Relaxed structures from a DFT study of an adlayer of SiH on Si/Ti-terminated C54-TiSi2(131) (axes a < b < c)

They can include metastable forms and reference structures, such as a clean host or a free molecule. Learned potentials proposed many of the starting structures, and made any amorphous part.

A slab (HSi49Ti24), relaxed in rev-vdW-DF2 with the first 36 atoms held:
74
Lattice="11.2998 0 0 -0.3276 9.7828 0 0 0 25" pbc="T T F"
Ti 2.534 0.134 6.02
Si -0.004 1.211 6
Si 8.731 2.317 6.04
Ti 6.192 3.394 6.02
Si 3.653 4.472 6
Si 1.088 5.578 6.04
Ti 9.849 6.655 6.02
Si 7.311 7.733 6
Si 4.746 8.839 6.04
Si 6.667 0.95 6.575
Si 4.103 2.057 6.615
Ti 1.564 3.134 6.596
Si 10.325 4.211 6.575
Si 7.76 5.317 6.615
Ti 5.221 6.395 6.596
Si 2.682 7.472 6.575
Si 0.117 8.578 6.615
Ti 8.879 9.656 6.596
Si 4.083 0.167 8.302
Si 1.518 1.274 8.342
Ti 10.279 2.351 8.322
Si 7.74 3.428 8.302
Si 5.175 4.535 8.342
Ti 2.636 5.612 8.322
Si 0.098 6.689 8.302
Si 8.832 7.796 8.342
Ti 6.294 8.873 8.322
Si 8.189 1.013 8.918
Ti 5.651 2.09 8.898
Si 3.112 3.168 8.878
Si 0.547 4.274 8.918
Ti 9.308 5.351 8.898
Si 6.769 6.428 8.878
Si 4.204 7.535 8.918
Ti 1.666 8.612 8.898
Si 10.427 9.69 8.878
Si 0.534 2.368 10.603
Si 9.306 3.482 10.605
Si 4.153 5.656 10.592
Si 7.828 8.916 10.618
Si 5.601 0.271 10.691
Ti 3.049 1.328 10.674
Ti 6.699 4.601 10.73
Si 1.604 6.792 10.692
Ti 10.361 7.856 10.682
Ti 9.731 1.039 11.228
Si 7.235 2.155 11.19
Ti 2.078 4.306 11.219
Si 10.888 5.409 11.168
Ti 5.74 7.568 11.217
Si 3.24 8.677 11.177
Si 4.594 3.263 11.288
Si 8.267 6.532 11.314
Si 0.63 9.774 11.286
Ti 10.84 3.512 12.848
Ti 7.128 0.321 12.905
Si 4.68 1.306 12.945
Si 8.467 4.415 12.886
Ti 3.136 6.812 12.875
Si 2 2.444 12.95
Si 5.502 5.726 12.958
Si 0.688 7.8 12.96
Si 9.33 8.99 13
Ti 6.225 3.329 13.419
Ti 9.838 6.496 13.42
Si -0.035 1.049 13.51
Si 3.554 4.332 13.521
Si 1.064 5.404 13.514
Si 7.266 7.695 13.477
Si 4.716 8.667 13.497
Ti 2.226 9.778 13.462
Si 8.799 2.084 13.604
Si 7.373 5.61 14.599
H 7.415 5.555 16.101

A slab (HSi49Ti24), relaxed in rev-vdW-DF2 with the first 36 atoms held:
74
Lattice="11.2998 0 0 -0.3276 9.7828 0 0 0 25" pbc="T T F"
Ti 2.534 0.134 6.02
Si -0.004 1.211 6
Si 8.731 2.317 6.04
Ti 6.192 3.394 6.02
Si 3.653 4.472 6
Si 1.088 5.578 6.04
Ti 9.849 6.655 6.02
Si 7.311 7.733 6
Si 4.746 8.839 6.04
Si 6.667 0.95 6.575
Si 4.103 2.057 6.615
Ti 1.564 3.134 6.596
Si 10.325 4.211 6.575
Si 7.76 5.317 6.615
Ti 5.221 6.395 6.596
Si 2.682 7.472 6.575
Si 0.117 8.578 6.615
Ti 8.879 9.656 6.596
Si 4.083 0.167 8.302
Si 1.518 1.274 8.342
Ti 10.279 2.351 8.322
Si 7.74 3.428 8.302
Si 5.175 4.535 8.342
Ti 2.636 5.612 8.322
Si 0.098 6.689 8.302
Si 8.832 7.796 8.342
Ti 6.294 8.873 8.322
Si 8.189 1.013 8.918
Ti 5.651 2.09 8.898
Si 3.112 3.168 8.878
Si 0.547 4.274 8.918
Ti 9.308 5.351 8.898
Si 6.769 6.428 8.878
Si 4.204 7.535 8.918
Ti 1.666 8.612 8.898
Si 10.427 9.69 8.878
Si 5.636 0.206 10.6
Si 0.498 2.392 10.597
Si 4.17 5.651 10.622
Si 7.841 8.891 10.609
Ti 3.05 1.32 10.658
Si 9.246 3.525 10.689
Ti 6.702 4.585 10.676
Si 1.608 6.796 10.706
Ti 10.362 7.855 10.69
Ti 9.722 1.04 11.213
Si 7.226 2.139 11.175
Ti 2.083 4.314 11.224
Si 10.877 5.414 11.178
Ti 5.743 7.549 11.239
Si 3.237 8.678 11.222
Si 0.957 0.009 11.304
Si 4.61 3.256 11.274
Si 8.263 6.514 11.284
Si 4.737 1.214 12.77
Ti 7.15 0.245 12.851
Si 1.853 2.443 12.866
Ti 10.766 3.553 12.889
Si 8.309 4.535 12.928
Ti 3.15 6.812 12.911
Si 5.638 5.695 13.011
Si 0.702 7.854 12.979
Si 9.299 8.978 12.968
Ti 2.588 0.112 13.535
Si 11.191 1.068 13.54
Si 8.709 2.112 13.5
Ti 6.163 3.19 13.505
Si 3.569 4.339 13.505
Si 1.048 5.418 13.503
Ti 9.857 6.523 13.456
Si 7.274 7.55 13.497
Si 4.773 8.635 13.582
Si 3.817 2.255 14.739
H 5.358 2.481 15.208

A slab (HSi49Ti24), relaxed in rev-vdW-DF2 with the first 36 atoms held:
74
Lattice="11.2998 0 0 -0.3276 9.7828 0 0 0 25" pbc="T T F"
Ti 2.534 0.134 6.02
Si -0.004 1.211 6
Si 8.731 2.317 6.04
Ti 6.192 3.394 6.02
Si 3.653 4.472 6
Si 1.088 5.578 6.04
Ti 9.849 6.655 6.02
Si 7.311 7.733 6
Si 4.746 8.839 6.04
Si 6.667 0.95 6.575
Si 4.103 2.057 6.615
Ti 1.564 3.134 6.596
Si 10.325 4.211 6.575
Si 7.76 5.317 6.615
Ti 5.221 6.395 6.596
Si 2.682 7.472 6.575
Si 0.117 8.578 6.615
Ti 8.879 9.656 6.596
Si 4.083 0.167 8.302
Si 1.518 1.274 8.342
Ti 10.279 2.351 8.322
Si 7.74 3.428 8.302
Si 5.175 4.535 8.342
Ti 2.636 5.612 8.322
Si 0.098 6.689 8.302
Si 8.832 7.796 8.342
Ti 6.294 8.873 8.322
Si 8.189 1.013 8.918
Ti 5.651 2.09 8.898
Si 3.112 3.168 8.878
Si 0.547 4.274 8.918
Ti 9.308 5.351 8.898
Si 6.769 6.428 8.878
Si 4.204 7.535 8.918
Ti 1.666 8.612 8.898
Si 10.427 9.69 8.878
Si 0.534 2.369 10.612
Si 9.306 3.466 10.589
Si 4.155 5.653 10.601
Si 7.823 8.915 10.633
Si 5.595 0.276 10.7
Ti 3.047 1.331 10.688
Ti 6.697 4.582 10.662
Si 1.601 6.792 10.695
Ti 10.346 7.85 10.693
Ti 9.732 1.032 11.229
Si 7.231 2.157 11.207
Ti 2.079 4.306 11.226
Si 10.883 5.409 11.182
Ti 5.729 7.573 11.198
Si 3.236 8.673 11.177
Si 4.6 3.272 11.297
Si 8.258 6.507 11.293
Si 0.624 9.772 11.289
Si 8.419 4.45 12.762
Ti 7.129 0.316 12.917
Ti 10.822 3.513 12.854
Si 5.588 5.752 12.931
Ti 3.138 6.812 12.886
Si 0.677 7.794 12.949
Si 4.688 1.329 12.95
Si 1.998 2.46 12.974
Si 9.321 8.982 13.015
Si 7.225 7.658 13.438
Ti 2.552 0.003 13.458
Si -0.03 1.048 13.503
Ti 6.245 3.371 13.505
Si 3.591 4.334 13.513
Si 1.065 5.389 13.517
Ti 9.814 6.477 13.501
Si 4.723 8.67 13.503
Si 8.779 2.113 13.575
Si 7.588 5.562 14.658
H 6.814 4.34 15.321

A slab (H3Si51Ti24), relaxed in rev-vdW-DF2 with the first 36 atoms held:
78
Lattice="11.2998 0 0 -0.3276 9.7828 0 0 0 25" pbc="T T F"
Ti 2.534 0.134 6.02
Si -0.004 1.211 6
Si 8.731 2.317 6.04
Ti 6.192 3.394 6.02
Si 3.653 4.472 6
Si 1.088 5.578 6.04
Ti 9.849 6.655 6.02
Si 7.311 7.733 6
Si 4.746 8.839 6.04
Si 6.667 0.95 6.575
Si 4.103 2.057 6.615
Ti 1.564 3.134 6.596
Si 10.325 4.211 6.575
Si 7.76 5.317 6.615
Ti 5.221 6.395 6.596
Si 2.682 7.472 6.575
Si 0.117 8.578 6.615
Ti 8.879 9.656 6.596
Si 4.083 0.167 8.302
Si 1.518 1.274 8.342
Ti 10.279 2.351 8.322
Si 7.74 3.428 8.302
Si 5.175 4.535 8.342
Ti 2.636 5.612 8.322
Si 0.098 6.689 8.302
Si 8.832 7.796 8.342
Ti 6.294 8.873 8.322
Si 8.189 1.013 8.918
Ti 5.651 2.09 8.898
Si 3.112 3.168 8.878
Si 0.547 4.274 8.918
Ti 9.308 5.351 8.898
Si 6.769 6.428 8.878
Si 4.204 7.535 8.918
Ti 1.666 8.612 8.898
Si 10.427 9.69 8.878
Si 5.642 0.234 10.616
Si 0.512 2.373 10.572
Si 9.299 3.495 10.616
Si 4.169 5.634 10.573
Si 1.657 6.756 10.616
Si 7.826 8.895 10.572
Ti 3.052 1.341 10.718
Ti 6.709 4.601 10.718
Ti 10.367 7.862 10.718
Ti 9.711 1.043 11.241
Si 7.233 2.161 11.179
Ti 2.069 4.304 11.241
Si 10.891 5.422 11.178
Ti 5.726 7.565 11.241
Si 3.248 8.683 11.179
Si 4.61 3.258 11.305
Si 8.267 6.519 11.305
Si 0.625 9.78 11.305
Ti 7.152 0.286 12.857
Si 4.796 1.173 12.903
Si 1.867 2.437 12.949
Ti 10.809 3.547 12.857
Si 8.453 4.434 12.902
Si 5.525 5.698 12.95
Ti 3.167 6.808 12.857
Si 0.81 7.695 12.903
Si 9.182 8.958 12.949
Ti 2.532 0.036 13.424
Ti 6.189 3.297 13.424
Ti 9.847 6.558 13.424
Si 11.162 1.148 13.505
Si 3.519 4.409 13.505
Si 7.176 7.67 13.506
Si 8.702 2.124 13.602
Si 1.06 5.385 13.602
Si 4.717 8.646 13.602
Si 3.696 2.324 14.623
Si 7.353 5.585 14.623
Si -0.29 8.846 14.623
H 3.79 2.284 16.12
H 7.447 5.548 16.121
H -0.195 8.809 16.121

A slab (H3Si51Ti24), relaxed in rev-vdW-DF2 with the first 36 atoms held:
78
Lattice="11.2998 0 0 -0.3276 9.7828 0 0 0 25" pbc="T T F"
Ti 2.534 0.134 6.02
Si -0.004 1.211 6
Si 8.731 2.317 6.04
Ti 6.192 3.394 6.02
Si 3.653 4.472 6
Si 1.088 5.578 6.04
Ti 9.849 6.655 6.02
Si 7.311 7.733 6
Si 4.746 8.839 6.04
Si 6.667 0.95 6.575
Si 4.103 2.057 6.615
Ti 1.564 3.134 6.596
Si 10.325 4.211 6.575
Si 7.76 5.317 6.615
Ti 5.221 6.395 6.596
Si 2.682 7.472 6.575
Si 0.117 8.578 6.615
Ti 8.879 9.656 6.596
Si 4.083 0.167 8.302
Si 1.518 1.274 8.342
Ti 10.279 2.351 8.322
Si 7.74 3.428 8.302
Si 5.175 4.535 8.342
Ti 2.636 5.612 8.322
Si 0.098 6.689 8.302
Si 8.832 7.796 8.342
Ti 6.294 8.873 8.322
Si 8.189 1.013 8.918
Ti 5.651 2.09 8.898
Si 3.112 3.168 8.878
Si 0.547 4.274 8.918
Ti 9.308 5.351 8.898
Si 6.769 6.428 8.878
Si 4.204 7.535 8.918
Ti 1.666 8.612 8.898
Si 10.427 9.69 8.878
Si 5.628 0.236 10.625
Si 0.509 2.373 10.576
Si 9.286 3.484 10.616
Ti 6.716 4.579 10.647
Si 4.175 5.629 10.577
Si 1.65 6.754 10.619
Si 7.823 8.893 10.577
Ti 3.051 1.346 10.729
Ti 10.359 7.857 10.723
Si 7.223 2.159 11.202
Ti 2.072 4.303 11.244
Si 10.887 5.414 11.186
Ti 5.726 7.572 11.247
Si 3.238 8.681 11.177
Ti 9.71 1.032 11.251
Si 4.625 3.266 11.327
Si 8.261 6.501 11.264
Si 0.621 9.779 11.312
Si 8.391 4.485 12.814
Ti 7.149 0.262 12.86
Si 4.802 1.193 12.923
Ti 10.786 3.537 12.857
Si 5.555 5.679 12.869
Ti 3.16 6.807 12.856
Si 0.79 7.694 12.927
Si 1.866 2.442 12.967
Si 9.151 8.932 12.97
Ti 2.527 0.037 13.427
Si 11.163 1.128 13.504
Ti 6.209 3.328 13.525
Si 3.525 4.428 13.534
Ti 9.818 6.526 13.486
Si 7.139 7.596 13.539
Si 8.674 2.151 13.578
Si 1.053 5.371 13.595
Si 4.712 8.649 13.598
Si 3.69 2.341 14.645
Si 10.975 8.827 14.654
Si 7.496 5.525 14.777
H 9.009 5.901 15.242
H 3.698 2.268 16.144
H -0.146 8.87 16.143

A slab (H3Si51Ti24), relaxed in rev-vdW-DF2 with the first 36 atoms held:
78
Lattice="11.2998 0 0 -0.3276 9.7828 0 0 0 25" pbc="T T F"
Ti 2.534 0.134 6.02
Si -0.004 1.211 6
Si 8.731 2.317 6.04
Ti 6.192 3.394 6.02
Si 3.653 4.472 6
Si 1.088 5.578 6.04
Ti 9.849 6.655 6.02
Si 7.311 7.733 6
Si 4.746 8.839 6.04
Si 6.667 0.95 6.575
Si 4.103 2.057 6.615
Ti 1.564 3.134 6.596
Si 10.325 4.211 6.575
Si 7.76 5.317 6.615
Ti 5.221 6.395 6.596
Si 2.682 7.472 6.575
Si 0.117 8.578 6.615
Ti 8.879 9.656 6.596
Si 4.083 0.167 8.302
Si 1.518 1.274 8.342
Ti 10.279 2.351 8.322
Si 7.74 3.428 8.302
Si 5.175 4.535 8.342
Ti 2.636 5.612 8.322
Si 0.098 6.689 8.302
Si 8.832 7.796 8.342
Ti 6.294 8.873 8.322
Si 8.189 1.013 8.918
Ti 5.651 2.09 8.898
Si 3.112 3.168 8.878
Si 0.547 4.274 8.918
Ti 9.308 5.351 8.898
Si 6.769 6.428 8.878
Si 4.204 7.535 8.918
Ti 1.666 8.612 8.898
Si 10.427 9.69 8.878
Si 5.616 0.223 10.624
Si 0.506 2.368 10.583
Si 9.273 3.484 10.624
Si 4.164 5.629 10.583
Si 1.631 6.744 10.623
Si 7.821 8.89 10.583
Ti 3.055 1.32 10.658
Ti 6.713 4.581 10.659
Ti 10.37 7.842 10.659
Si 7.213 2.154 11.211
Si 10.871 5.414 11.211
Si 3.228 8.675 11.211
Ti 9.707 1.036 11.26
Si 4.612 3.253 11.29
Ti 2.065 4.297 11.26
Si 8.27 6.514 11.29
Ti 5.722 7.558 11.26
Si 0.627 9.775 11.29
Si 4.723 1.234 12.824
Si 8.38 4.495 12.824
Si 0.738 7.756 12.824
Ti 7.119 0.252 12.863
Si 1.858 2.396 12.897
Ti 10.777 3.513 12.863
Si 5.516 5.657 12.897
Ti 3.134 6.774 12.863
Si 9.173 8.919 12.897
Si 11.128 1.069 13.55
Si 3.486 4.33 13.55
Ti 2.515 0.046 13.603
Si 8.659 2.14 13.578
Ti 6.173 3.307 13.603
Si 1.017 5.401 13.578
Ti 9.831 6.568 13.603
Si 7.143 7.591 13.55
Si 4.673 8.662 13.578
Si 3.818 2.254 14.787
Si 7.476 5.515 14.787
Si -0.166 8.775 14.786
H 5.317 2.59 15.303
H 8.975 5.851 15.302
H 1.331 9.111 15.303

A slab (H3Si51Ti24), relaxed in rev-vdW-DF2 with the first 36 atoms held:
78
Lattice="11.2998 0 0 -0.3276 9.7828 0 0 0 25" pbc="T T F"
Ti 2.534 0.134 6.02
Si -0.004 1.211 6
Si 8.731 2.317 6.04
Ti 6.192 3.394 6.02
Si 3.653 4.472 6
Si 1.088 5.578 6.04
Ti 9.849 6.655 6.02
Si 7.311 7.733 6
Si 4.746 8.839 6.04
Si 6.667 0.95 6.575
Si 4.103 2.057 6.615
Ti 1.564 3.134 6.596
Si 10.325 4.211 6.575
Si 7.76 5.317 6.615
Ti 5.221 6.395 6.596
Si 2.682 7.472 6.575
Si 0.117 8.578 6.615
Ti 8.879 9.656 6.596
Si 4.083 0.167 8.302
Si 1.518 1.274 8.342
Ti 10.279 2.351 8.322
Si 7.74 3.428 8.302
Si 5.175 4.535 8.342
Ti 2.636 5.612 8.322
Si 0.098 6.689 8.302
Si 8.832 7.796 8.342
Ti 6.294 8.873 8.322
Si 8.189 1.013 8.918
Ti 5.651 2.09 8.898
Si 3.112 3.168 8.878
Si 0.547 4.274 8.918
Ti 9.308 5.351 8.898
Si 6.769 6.428 8.878
Si 4.204 7.535 8.918
Ti 1.666 8.612 8.898
Si 10.427 9.69 8.878
Si 5.625 0.24 10.628
Si 0.51 2.37 10.582
Si 9.284 3.482 10.611
Si 4.171 5.628 10.579
Si 1.639 6.746 10.618
Si 7.829 8.89 10.589
Ti 3.042 1.339 10.733
Ti 6.706 4.583 10.657
Ti 10.359 7.835 10.661
Si 7.221 2.16 11.197
Si 10.876 5.419 11.212
Ti 5.719 7.573 11.226
Si 3.239 8.673 11.181
Ti 9.713 1.041 11.257
Si 4.612 3.263 11.338
Ti 2.069 4.294 11.259
Si 8.264 6.505 11.309
Si 0.615 9.758 11.273
Si 8.413 4.476 12.815
Si 0.733 7.74 12.828
Ti 7.149 0.272 12.865
Si 4.788 1.193 12.944
Ti 10.797 3.522 12.861
Si 5.618 5.723 12.921
Ti 3.148 6.801 12.859
Si 9.203 8.925 12.89
Si 1.853 2.423 13
Ti 2.507 0.005 13.484
Si 11.137 1.073 13.536
Ti 6.201 3.341 13.506
Si 3.57 4.412 13.509
Si 7.148 7.635 13.507
Si 8.681 2.156 13.575
Si 1.038 5.4 13.579
Ti 9.841 6.568 13.601
Si 4.718 8.64 13.594
Si 3.684 2.34 14.674
Si 7.575 5.54 14.722
Si -0.128 8.807 14.794
H 1.388 9.18 15.247
H 6.681 4.372 15.341
H 3.716 2.334 16.172

A slab (H6Si54Ti24), relaxed in rev-vdW-DF2 with the first 36 atoms held:
84
Lattice="11.2998 0 0 -0.3276 9.7828 0 0 0 25" pbc="T T F"
Ti 2.534 0.134 6.02
Si -0.004 1.211 6
Si 8.731 2.317 6.04
Ti 6.192 3.394 6.02
Si 3.653 4.472 6
Si 1.088 5.578 6.04
Ti 9.849 6.655 6.02
Si 7.311 7.733 6
Si 4.746 8.839 6.04
Si 6.667 0.95 6.575
Si 4.103 2.057 6.615
Ti 1.564 3.134 6.596
Si 10.325 4.211 6.575
Si 7.76 5.317 6.615
Ti 5.221 6.395 6.596
Si 2.682 7.472 6.575
Si 0.117 8.578 6.615
Ti 8.879 9.656 6.596
Si 4.083 0.167 8.302
Si 1.518 1.274 8.342
Ti 10.279 2.351 8.322
Si 7.74 3.428 8.302
Si 5.175 4.535 8.342
Ti 2.636 5.612 8.322
Si 0.098 6.689 8.302
Si 8.832 7.796 8.342
Ti 6.294 8.873 8.322
Si 8.189 1.013 8.918
Ti 5.651 2.09 8.898
Si 3.112 3.168 8.878
Si 0.547 4.274 8.918
Ti 9.308 5.351 8.898
Si 6.769 6.428 8.878
Si 4.204 7.535 8.918
Ti 1.666 8.612 8.898
Si 10.427 9.69 8.878
Si 5.642 0.227 10.623
Si 0.507 2.39 10.581
Si 9.283 3.485 10.607
Si 4.182 5.639 10.588
Si 1.655 6.748 10.61
Si 7.833 8.9 10.584
Ti 3.047 1.339 10.726
Ti 6.712 4.596 10.701
Ti 10.365 7.861 10.688
Si 10.838 5.41 11.125
Ti 9.713 1.051 11.242
Si 7.229 2.151 11.175
Ti 5.737 7.565 11.247
Si 3.233 8.671 11.193
Si 0.934 0.016 11.258
Si 4.629 3.246 11.287
Ti 2.084 4.303 11.265
Si 8.257 6.524 11.306
Si 0.761 7.779 12.783
Ti 7.155 0.289 12.872
Si 4.78 1.177 12.908
Ti 10.789 3.558 12.852
Si 8.428 4.45 12.857
Ti 3.175 6.785 12.925
Si 1.845 2.467 12.984
Si 5.631 5.72 12.98
Si 9.248 8.994 12.981
Si 1.039 5.454 13.349
Ti 2.489 0.059 13.449
Ti 6.191 3.291 13.426
Si 3.68 4.32 13.433
Si 11.142 1.18 13.53
Ti 9.854 6.56 13.453
Si 7.255 7.693 13.509
Si 8.693 2.144 13.598
Si 4.769 8.646 13.573
Si 3.639 2.217 14.672
Si 7.511 5.656 14.663
Si -0.175 8.914 14.682
Si 2.976 8.296 15.281
Si -0.163 5.526 15.407
Si 2.258 6.018 15.377
H 3.946 2.404 16.131
H 7.248 5.449 16.124
H 11.141 4.255 16.229
H 10.853 8.922 16.152
H 2.978 5.113 16.337
H 3.874 8.339 16.497

A slab (H6Si54Ti24), relaxed in rev-vdW-DF2 with the first 36 atoms held:
84
Lattice="11.2998 0 0 -0.3276 9.7828 0 0 0 25" pbc="T T F"
Ti 2.534 0.134 6.02
Si -0.004 1.211 6
Si 8.731 2.317 6.04
Ti 6.192 3.394 6.02
Si 3.653 4.472 6
Si 1.088 5.578 6.04
Ti 9.849 6.655 6.02
Si 7.311 7.733 6
Si 4.746 8.839 6.04
Si 6.667 0.95 6.575
Si 4.103 2.057 6.615
Ti 1.564 3.134 6.596
Si 10.325 4.211 6.575
Si 7.76 5.317 6.615
Ti 5.221 6.395 6.596
Si 2.682 7.472 6.575
Si 0.117 8.578 6.615
Ti 8.879 9.656 6.596
Si 4.083 0.167 8.302
Si 1.518 1.274 8.342
Ti 10.279 2.351 8.322
Si 7.74 3.428 8.302
Si 5.175 4.535 8.342
Ti 2.636 5.612 8.322
Si 0.098 6.689 8.302
Si 8.832 7.796 8.342
Ti 6.294 8.873 8.322
Si 8.189 1.013 8.918
Ti 5.651 2.09 8.898
Si 3.112 3.168 8.878
Si 0.547 4.274 8.918
Ti 9.308 5.351 8.898
Si 6.769 6.428 8.878
Si 4.204 7.535 8.918
Ti 1.666 8.612 8.898
Si 10.427 9.69 8.878
Si 5.63 0.221 10.613
Si 0.504 2.381 10.575
Si 9.284 3.484 10.613
Si 4.179 5.635 10.57
Si 1.664 6.738 10.59
Si 7.838 8.913 10.596
Ti 3.049 1.326 10.693
Ti 6.714 4.59 10.703
Ti 10.354 7.859 10.682
Si 7.179 2.136 11.154
Ti 2.073 4.303 11.249
Si 10.872 5.416 11.175
Si 3.241 8.679 11.196
Si 0.62 9.767 11.227
Ti 9.706 1.067 11.342
Si 4.602 3.248 11.307
Si 8.259 6.528 11.292
Ti 5.733 7.572 11.27
Si 0.749 7.708 12.743
Si 8.419 4.445 12.796
Ti 3.178 6.788 12.846
Ti 7.149 0.271 12.87
Si 4.771 1.153 12.898
Si 1.926 2.438 12.918
Ti 10.827 3.538 12.889
Si 5.604 5.702 12.966
Si 9.266 8.984 13.034
Ti 2.484 0.023 13.444
Ti 6.155 3.287 13.434
Si -0.017 1.108 13.544
Si 3.614 4.383 13.478
Si 1.109 5.452 13.548
Ti 9.831 6.541 13.461
Si 7.267 7.651 13.488
Si 8.52 2.206 13.705
Si 4.79 8.642 13.682
Si 3.696 2.299 14.648
Si 7.455 5.603 14.662
Si -0.103 8.814 14.708
Si 2.921 8.117 15.082
Si 10.225 2.611 15.246
Si 10.722 4.985 15.273
H 3.817 2.36 16.141
H 7.199 5.588 16.14
H 10.933 8.856 16.185
H 0.388 4.966 16.438
H 3.216 7.597 16.463
H 10.438 1.983 16.588

A slab (H6Si54Ti24), relaxed in rev-vdW-DF2 with the first 36 atoms held:
84
Lattice="11.2998 0 0 -0.3276 9.7828 0 0 0 25" pbc="T T F"
Ti 2.534 0.134 6.02
Si -0.004 1.211 6
Si 8.731 2.317 6.04
Ti 6.192 3.394 6.02
Si 3.653 4.472 6
Si 1.088 5.578 6.04
Ti 9.849 6.655 6.02
Si 7.311 7.733 6
Si 4.746 8.839 6.04
Si 6.667 0.95 6.575
Si 4.103 2.057 6.615
Ti 1.564 3.134 6.596
Si 10.325 4.211 6.575
Si 7.76 5.317 6.615
Ti 5.221 6.395 6.596
Si 2.682 7.472 6.575
Si 0.117 8.578 6.615
Ti 8.879 9.656 6.596
Si 4.083 0.167 8.302
Si 1.518 1.274 8.342
Ti 10.279 2.351 8.322
Si 7.74 3.428 8.302
Si 5.175 4.535 8.342
Ti 2.636 5.612 8.322
Si 0.098 6.689 8.302
Si 8.832 7.796 8.342
Ti 6.294 8.873 8.322
Si 8.189 1.013 8.918
Ti 5.651 2.09 8.898
Si 3.112 3.168 8.878
Si 0.547 4.274 8.918
Ti 9.308 5.351 8.898
Si 6.769 6.428 8.878
Si 4.204 7.535 8.918
Ti 1.666 8.612 8.898
Si 10.427 9.69 8.878
Si 5.621 0.221 10.61
Si 0.504 2.394 10.591
Si 9.275 3.474 10.613
Si 4.167 5.637 10.588
Si 1.652 6.733 10.592
Ti 10.336 7.854 10.646
Si 7.843 8.919 10.6
Ti 3.044 1.316 10.707
Ti 6.708 4.59 10.705
Si 7.171 2.134 11.149
Si 10.842 5.41 11.177
Ti 5.747 7.573 11.24
Si 3.234 8.665 11.175
Si 0.617 9.776 11.197
Si 4.589 3.255 11.338
Ti 2.06 4.31 11.328
Si 8.252 6.53 11.28
Ti 9.719 1.06 11.357
Si 0.658 7.746 12.615
Si 8.415 4.455 12.798
Ti 7.14 0.264 12.853
Si 4.764 1.137 12.931
Ti 10.837 3.529 12.909
Ti 3.133 6.82 12.883
Si 1.935 2.379 12.957
Si 5.616 5.731 12.98
Si 9.249 8.967 13.043
Ti 6.157 3.291 13.433
Si 3.662 4.391 13.477
Ti 9.832 6.537 13.475
Si 7.221 7.678 13.54
Ti 2.184 9.697 13.454
Si 0.015 1.031 13.588
Si 1.031 5.529 13.61
Si 4.774 8.609 13.601
Si 8.533 2.195 13.664
Si 3.721 2.34 14.664
Si 7.469 5.62 14.678
Si -0.089 8.665 14.854
Si 1.976 7.422 15.087
Si 10.22 2.521 15.241
Si 10.638 4.909 15.293
H 7.158 5.591 16.146
H 3.752 2.299 16.163
H 10.652 9.1 16.186
H 0.252 4.955 16.497
H 2.425 7.124 16.501
H 10.364 1.95 16.616

A slab (H9Si57Ti24), relaxed in rev-vdW-DF2 with the first 36 atoms held:
90
Lattice="11.2998 0 0 -0.3276 9.7828 0 0 0 25" pbc="T T F"
Ti 2.534 0.134 6.02
Si -0.004 1.211 6
Si 8.731 2.317 6.04
Ti 6.192 3.394 6.02
Si 3.653 4.472 6
Si 1.088 5.578 6.04
Ti 9.849 6.655 6.02
Si 7.311 7.733 6
Si 4.746 8.839 6.04
Si 6.667 0.95 6.575
Si 4.103 2.057 6.615
Ti 1.564 3.134 6.596
Si 10.325 4.211 6.575
Si 7.76 5.317 6.615
Ti 5.221 6.395 6.596
Si 2.682 7.472 6.575
Si 0.117 8.578 6.615
Ti 8.879 9.656 6.596
Si 4.083 0.167 8.302
Si 1.518 1.274 8.342
Ti 10.279 2.351 8.322
Si 7.74 3.428 8.302
Si 5.175 4.535 8.342
Ti 2.636 5.612 8.322
Si 0.098 6.689 8.302
Si 8.832 7.796 8.342
Ti 6.294 8.873 8.322
Si 8.189 1.013 8.918
Ti 5.651 2.09 8.898
Si 3.112 3.168 8.878
Si 0.547 4.274 8.918
Ti 9.308 5.351 8.898
Si 6.769 6.428 8.878
Si 4.204 7.535 8.918
Ti 1.666 8.612 8.898
Si 10.427 9.69 8.878
Si 5.613 0.207 10.603
Si 0.523 2.396 10.602
Si 9.27 3.468 10.602
Si 4.18 5.656 10.602
Si 1.627 6.729 10.602
Si 7.838 8.918 10.602
Ti 3.045 1.331 10.687
Ti 6.703 4.592 10.687
Ti 10.36 7.853 10.686
Si 0.948 0 11.234
Si 7.155 2.129 11.152
Si 4.605 3.261 11.233
Si 10.812 5.389 11.153
Si 8.263 6.522 11.234
Si 3.169 8.65 11.153
Ti 9.722 1.064 11.331
Ti 2.08 4.325 11.332
Ti 5.737 7.586 11.331
Si 4.712 1.193 12.745
Si 8.37 4.454 12.746
Si 0.727 7.714 12.746
Ti 7.138 0.25 12.889
Ti 10.796 3.511 12.889
Ti 3.152 6.772 12.889
Si 2.01 2.449 12.997
Si 5.667 5.71 12.996
Si 9.324 8.972 12.996
Ti 6.13 3.259 13.44
Ti 9.788 6.521 13.441
Ti 2.145 9.781 13.441
Si 0.031 1.095 13.559
Si 8.55 2.196 13.603
Si 3.688 4.355 13.56
Si 0.908 5.457 13.602
Si 7.346 7.617 13.559
Si 4.566 8.718 13.601
Si 3.929 2.277 14.766
Si 7.583 5.538 14.765
Si -0.059 8.8 14.765
Si 10.165 2.55 15.243
Si 2.522 5.811 15.244
Si 6.179 9.072 15.243
Si 6.745 1.678 15.295
Si 10.405 4.94 15.295
Si 2.764 8.201 15.296
H 3.498 2.474 16.194
H 7.154 5.733 16.194
H 10.814 8.995 16.195
H 7.477 1.803 16.612
H 10.34 1.938 16.596
H -0.163 5.063 16.612
H 2.7 5.199 16.596
H 3.496 8.323 16.612
H 6.356 8.46 16.595
